Crystal record: ScZr4TaSi4 (P4/m)

This crystal was modelled from ScZr4TiSi4 (P4/m; itself a constructed crystal) by replacing Ti by Ta.

How was it computed?
We optimised the atoms and lattice with plane-wave r2SCAN in our DFT code, keeping the symmetry. For comparison we relaxed it with PBEsol (our DFT code).

Computing times, on virtual CPUs of a shared AMD EPYC server
Method | k-points | One run
r2SCAN (our DFT code) | 5×5×8 | 54 s on 1 CPU
PBEsol (our DFT code) | 5×5×8 | 31 s on 1 CPU
r2SCAN+SOC (VASP) | 5×5×8 | not given
MS1 (VASP) | 5×5×8 | not given
HSE06 (our DFT code) | 5×5×8 | 47 s on 6 CPUs
HISS+SOC (our DFT code) | 5×5×8 | 3.3 min on 16 CPUs
One run is the wall time to compute the 10-atom cell from scratch, at fixed geometry with those k-points, plus any analysis of its bands, orbitals and charges, which differs between methods.

The resistivity is only the part that phonons cause in a perfect, ordered crystal, by the Boltzmann equation with harmonic phonons and no thermal expansion. In tests, half of 74 compounds measured 1.1 to 2 times r2SCAN's value, or 1.2 to 2.1 times PBEsol's, in part from their defects. A quarter measured more, carbides often several times as much, and a few about a third less than was computed. Spin-orbit coupling is left out, and can matter with Ta: in tests with Ta, W, Re, Ir and Pt, leaving it out put the resistivity 4 to 36% low. The mean over directions is the inverse of the mean conductivity, and is near a polycrystal's value.

What does the calculation predict?
Property | r2SCAN | PBEsol
Formation energy (eV/atom) | −0.881 | −0.901
Volume per atom (Å³) | 18.21 | 17.74
Resistivity from phonons at 300 K (mean over directions), in μΩ cm | 59.3 | 51.4
Bulk modulus (GPa) | n/a | 145

It has no band gap in r2SCAN, and the states at the Fermi level are mainly Zr d and Sc d. It has none in HSE06 or HISS+SOC either.

What is known of its stability?
At 0 K, r2SCAN finds no imaginary vibration in a supercell of 160 atoms.

Where are the atoms?
{"space_group": "P4/m (No. 83)", "abc_angstrom": [6.957, 6.957, 3.761], "angles": [90, 90, 90], "sites": [["Si", "4j", 0.3773, 0.1254, 0], ["Sc", "1a", 0, 0, 0], ["Ta", "1c", 0.5, 0.5, 0], ["Zr", "4k", 0.1818, 0.3337, 0.5]]}